Relaxed point defects in MoLi9N5 (I-4)

Each is one defect in a periodic cell, named by the atoms that it adds and removes. Nearby atoms may have rearranged, and its site needn't be the most stable one. Unless it was free, the lattice is the bulk crystal's, which may come from another functional.

One interstitial H atom (HLi72Mo8N40, charge +1), loosely relaxed in r2SCAN:
121
Lattice="-7.642 7.642 0 -7.642 -7.642 0 -7.642 0 9.8718" pbc="T T T"
N -7.64 -0.005 -0.001
N -9.033 -3.159 0.148
N -8.994 4.488 0.147
N -6.284 -4.512 0.161
N -6.241 3.144 0.154
Li -6.153 -0.902 0.996
Li -9.137 0.889 0.992
Li -10.226 -4.562 1.087
Li -5.103 -3.061 1.11
Li -12.718 -3.044 1.103
Li -13.774 -0.908 1.079
Li -10.18 3.052 1.113
Li -9.227 -6.669 1.207
Mo -7.659 -3.824 1.238
Li -11.462 -0.001 1.231
Li -3.843 -0.002 1.233
Mo -7.623 3.809 1.234
Li -8.427 -1.265 1.35
Li -14.491 1.31 1.371
Li -6.856 1.256 1.356
Li -10.573 -2.315 1.488
Li -12.322 2.315 1.474
Li -4.718 2.331 1.492
Li -10.613 5.328 1.465
Li -8.441 6.297 1.451
N -8.306 -5.209 2.328
N -14.617 -2.437 2.314
N -6.989 -2.443 2.311
N -8.295 2.437 2.314
N -11.463 -3.815 2.467
N -11.463 3.825 2.467
N -10.089 -0.656 2.613
N -12.869 0.636 2.597
N -5.196 0.663 2.62
N -10.055 7.016 2.6
Li -9.969 -4.691 3.464
Li -12.956 -2.938 3.463
Li -8.908 0.774 3.542
Li -9.972 2.927 3.465
Li -12.954 4.719 3.462
Li -14.011 -0.794 3.621
Li -6.363 -0.774 3.566
Li -7.631 -3.828 3.707
Mo -11.474 0.002 3.693
Mo -3.813 0.008 3.697
Li -16.554 0.8 3.656
Li -7.65 3.832 3.703
Li -12.242 -5.082 3.838
Li -10.682 -2.543 3.83
Li -12.248 2.571 3.835
Li -10.674 5.082 3.827
Li -8.515 -1.502 3.899
Li -6.762 1.507 3.907
Li -16.178 -1.479 3.985
Li -14.387 1.485 3.955
N -10.805 -6.259 4.79
N -12.121 -1.375 4.784
N -10.817 1.386 4.776
N -12.114 6.267 4.777
N -7.641 0.004 4.906
N -15.282 0.002 4.965
N -13.902 -4.472 5.084
N -9.022 -3.161 5.083
N -13.905 3.172 5.099
N -9.02 4.48 5.096
Li -6.157 -0.887 5.913
Li -9.122 0.908 5.868
Li -10.196 -4.607 6.042
Li -12.723 -3.033 6.036
Li -13.779 -0.876 5.959
Li -16.786 0.879 5.975
Li -12.723 4.605 6.049
Li -10.196 3.043 6.054
Mo -15.276 -3.815 6.175
Li -8.438 -1.264 6.225
Li -19.119 0.001 6.169
Li -11.443 0.001 6.167
Li -6.846 1.279 6.245
Mo -15.293 3.823 6.176
Li -16.057 -1.263 6.322
Li -14.502 1.276 6.305
Li -12.349 -5.306 6.417
Li -10.573 -2.334 6.414
Li -12.343 2.326 6.41
Li -10.574 5.323 6.407
N -15.952 2.434 7.246
N -14.618 -2.434 7.256
N -8.279 2.434 7.266
N -14.656 5.212 7.281
N -11.462 -3.819 7.407
N -11.462 3.827 7.411
N -12.871 -6.969 7.563
N -10.049 -0.674 7.563
N -17.737 -0.648 7.564
N -12.823 0.651 7.566
Li -12.945 -2.921 8.383
Li -8.954 0.866 8.385
Li -17.618 2.925 8.391
Li -9.95 2.997 8.416
Li -12.97 4.677 8.409
Li -14.009 -0.792 8.518
Li -16.545 0.784 8.519
Li -13.974 6.834 8.493
Li -15.277 -3.791 8.641
Mo -19.12 0.022 8.639
Mo -11.444 -0.02 8.64
Li -15.258 3.73 8.641
Li -8.449 -1.694 8.655
Li -14.432 -6.083 8.776
Li -12.249 -5.072 8.778
Li -10.678 -2.567 8.779
Li -18.346 -2.519 8.757
Li -12.217 2.537 8.763
Li -16.176 -1.488 8.877
Li -14.362 1.46 8.887
N -19.812 -1.354 9.713
N -12.112 -1.392 9.728
N -18.456 1.394 9.728
N -10.761 1.36 9.72
H -8.656 -0.249 9.81
N -7.654 -0.01 9.86

One interstitial H atom (HLi72Mo8N40, charge -1), relaxed in r2SCAN:
121
Lattice="-7.642 7.642 0 -7.642 -7.642 0 -7.642 0 9.8718" pbc="T T T"
N -6.236 -4.451 0.115
N -9.026 -3.152 0.123
N -6.251 3.137 0.123
N -9.038 4.436 0.115
Li -9.094 -6.785 0.957
Li -13.828 -0.866 0.975
Li -6.155 -0.903 0.985
Li -9.123 0.888 0.98
Li -10.158 -4.604 1.136
Li -12.759 -3.053 1.133
Li -5.068 -3.03 1.108
Li -10.203 3.014 1.112
Mo -7.63 -3.795 1.204
Mo -7.647 3.782 1.204
Li -11.442 0.003 1.255
Li -3.835 -0.02 1.256
Li -8.43 -1.259 1.365
Li -14.58 1.187 1.439
Li -6.846 1.248 1.364
Li -12.372 2.331 1.445
Li -10.54 5.296 1.446
Li -8.339 6.446 1.442
Li -10.591 -2.333 1.458
Li -4.682 2.317 1.458
N -8.339 -5.122 2.287
N -6.973 -2.42 2.306
N -8.307 2.406 2.305
N -6.942 5.107 2.293
N -11.46 -3.827 2.472
H -15.265 -0.01 2.462
N -11.458 3.815 2.458
N -10.052 -0.672 2.625
N -12.75 0.694 2.641
N -5.224 0.658 2.625
N -10.162 6.937 2.642
Li -9.977 -4.747 3.485
Li -12.941 -2.909 3.483
Li -14.082 -0.704 3.498
Li -16.464 0.689 3.482
Li -9.964 2.948 3.475
Li -12.954 4.678 3.472
Li -6.379 -0.803 3.571
Li -8.886 0.785 3.561
Li -7.65 -3.81 3.675
Mo -11.426 -0.014 3.725
Mo -3.848 0.002 3.725
Li -7.625 3.79 3.676
Li -12.256 -5.078 3.822
Li -10.659 -2.573 3.819
Li -12.233 2.515 3.796
Li -10.681 5.117 3.795
Li -8.531 -1.49 3.945
Li -16.131 -1.469 3.96
Li -14.417 1.451 3.966
Li -6.735 1.472 3.95
N -10.838 -6.247 4.817
N -12.082 -1.406 4.813
N -10.783 1.381 4.807
N -12.137 6.25 4.804
N -7.637 -0.006 4.94
N -13.896 -4.491 5.078
N -9.02 -3.165 5.077
N -15.277 -0.007 5.067
N -13.894 3.159 5.059
N -9.023 4.471 5.06
Li -13.782 -0.916 5.913
Li -6.144 -0.891 5.924
Li -16.772 0.909 5.899
Li -9.127 0.884 5.913
Li -12.732 4.599 6.047
Li -10.182 -4.598 6.065
Mo -15.285 -3.823 6.149
Li -12.73 -3.059 6.061
Li -10.18 3.027 6.053
Mo -15.274 3.811 6.148
Li -19.09 -0.017 6.189
Li -11.465 -0.001 6.189
Li -8.419 -1.276 6.31
Li -6.855 1.266 6.312
Li -12.311 -5.343 6.374
Li -10.601 -2.317 6.375
Li -16.06 -1.254 6.353
Li -14.498 1.243 6.354
Li -12.338 2.322 6.387
Li -10.575 5.302 6.39
N -15.941 2.447 7.248
N -8.321 2.442 7.223
N -14.601 5.187 7.229
N -14.622 -2.46 7.254
N -11.459 -3.828 7.401
N -11.46 3.813 7.401
N -20.467 0.651 7.55
N -17.729 -0.69 7.578
N -10.092 -0.668 7.551
N -12.831 0.671 7.574
Li -12.972 -2.973 8.426
Li -8.884 0.772 8.441
Li -9.969 2.932 8.415
Li -17.589 2.957 8.428
Li -12.951 4.694 8.411
Li -14.006 -0.791 8.495
Li -16.547 0.772 8.487
Li -14.026 6.852 8.456
Li -15.288 -3.839 8.614
Li -15.273 3.818 8.612
Li -12.227 -5.101 8.739
Li -10.687 -2.553 8.738
Li -18.315 -2.55 8.75
Mo -19.106 -0.014 8.653
Mo -11.455 -0.002 8.653
Li -12.242 2.538 8.752
Li -14.366 -6.155 8.895
Li -16.166 -1.501 8.881
Li -8.545 -1.504 8.892
Li -14.389 1.481 8.885
N -19.763 -1.394 9.742
N -12.122 -1.389 9.724
N -7.64 -0.004 9.733
N -18.442 1.375 9.725
N -10.804 1.379 9.743
N -15.28 -0.007 9.862

One interstitial H atom (HLi72Mo8N40, atomic moments summing to 0.7 μB), loosely relaxed in r2SCAN:
121
Lattice="-7.642 7.642 0 -7.642 -7.642 0 -7.642 0 9.8718" pbc="T T T"
N -6.254 -4.478 0.138
N -9.029 -3.154 0.129
N -6.247 3.138 0.13
N -9.022 4.463 0.136
Li -9.122 -6.787 1.032
Li -13.796 -0.87 1.037
Li -6.156 -0.903 0.988
Li -9.12 0.888 0.984
Li -10.171 -4.606 1.127
Li -12.742 -3.052 1.123
Li -5.085 -3.043 1.112
Li -10.186 3.026 1.117
Mo -7.641 -3.799 1.216
Li -11.435 0.002 1.242
Li -3.84 -0.02 1.242
Mo -7.635 3.784 1.216
Li -8.428 -1.26 1.361
Li -6.846 1.249 1.357
Li -14.517 1.267 1.392
Li -8.398 6.363 1.395
Li -10.583 -2.332 1.459
Li -12.338 2.328 1.451
Li -4.688 2.316 1.46
Li -10.575 5.298 1.45
N -8.33 -5.143 2.304
N -6.978 -2.425 2.31
N -8.301 2.411 2.309
N -6.948 5.13 2.306
N -11.459 -3.828 2.468
H -15.276 -0.007 2.461
N -11.459 3.814 2.462
N -10.057 -0.668 2.623
N -12.771 0.684 2.627
N -5.22 0.654 2.62
N -10.143 6.945 2.626
Li -9.974 -4.71 3.481
Li -12.943 -2.945 3.477
Li -14.004 -0.766 3.538
Li -16.548 0.752 3.532
Li -9.962 2.941 3.473
Li -12.955 4.687 3.469
Li -6.38 -0.8 3.575
Li -8.889 0.783 3.569
Li -7.649 -3.806 3.689
Mo -11.429 -0.003 3.715
Mo -3.846 -0.009 3.714
Li -7.626 3.788 3.689
Li -12.244 -5.095 3.818
Li -10.671 -2.556 3.814
Li -12.234 2.531 3.807
Li -10.681 5.102 3.803
Li -16.138 -1.493 3.896
Li -8.531 -1.489 3.944
Li -14.415 1.477 3.894
Li -6.739 1.473 3.944
N -10.811 -6.264 4.794
N -12.109 -1.388 4.791
N -10.786 1.383 4.8
N -12.136 6.245 4.799
N -7.638 -0.007 4.941
N -15.279 -0.006 4.974
N -13.892 -4.493 5.083
N -9.024 -3.163 5.082
N -13.905 3.152 5.074
N -9.012 4.476 5.072
Li -13.767 -0.902 5.932
Li -6.154 -0.899 5.933
Li -16.792 0.89 5.927
Li -9.121 0.888 5.927
Li -12.733 4.592 6.048
Li -10.188 -4.603 6.055
Li -12.725 -3.054 6.05
Li -10.178 3.033 6.053
Mo -15.276 -3.83 6.159
Li -19.109 -0.013 6.176
Li -11.448 -0.005 6.176
Mo -15.284 3.816 6.158
Li -16.08 -1.294 6.291
Li -8.425 -1.273 6.3
Li -14.477 1.285 6.288
Li -6.85 1.263 6.297
Li -12.327 -5.332 6.39
Li -10.586 -2.326 6.39
Li -12.324 2.318 6.392
Li -10.588 5.307 6.392
N -14.62 -2.443 7.241
N -15.941 2.429 7.239
N -8.298 2.435 7.251
N -14.624 5.194 7.254
N -11.459 -3.828 7.401
N -11.459 3.814 7.401
N -12.838 0.65 7.549
N -12.843 -6.989 7.561
N -17.721 -0.666 7.55
N -10.074 -0.668 7.562
Li -12.962 -2.958 8.41
Li -17.598 2.943 8.413
Li -9.965 2.946 8.411
Li -12.953 4.682 8.408
Li -14.009 -0.796 8.506
Li -16.545 0.779 8.5
Li -8.925 0.793 8.509
Li -13.986 6.832 8.515
Li -15.284 -3.82 8.626
Mo -19.099 -0.003 8.643
Mo -11.461 -0.011 8.643
Li -15.275 3.801 8.627
Li -10.684 -2.558 8.747
Li -18.321 -2.549 8.749
Li -12.232 -5.096 8.75
Li -12.236 2.537 8.752
Li -14.382 -6.137 8.87
Li -16.171 -1.493 8.872
Li -8.53 -1.522 8.87
Li -14.383 1.474 8.872
N -19.765 -1.38 9.728
N -12.125 -1.393 9.719
N -18.437 1.38 9.72
N -10.797 1.367 9.729
N -7.638 -0.008 9.826
N -15.28 -0.007 9.861
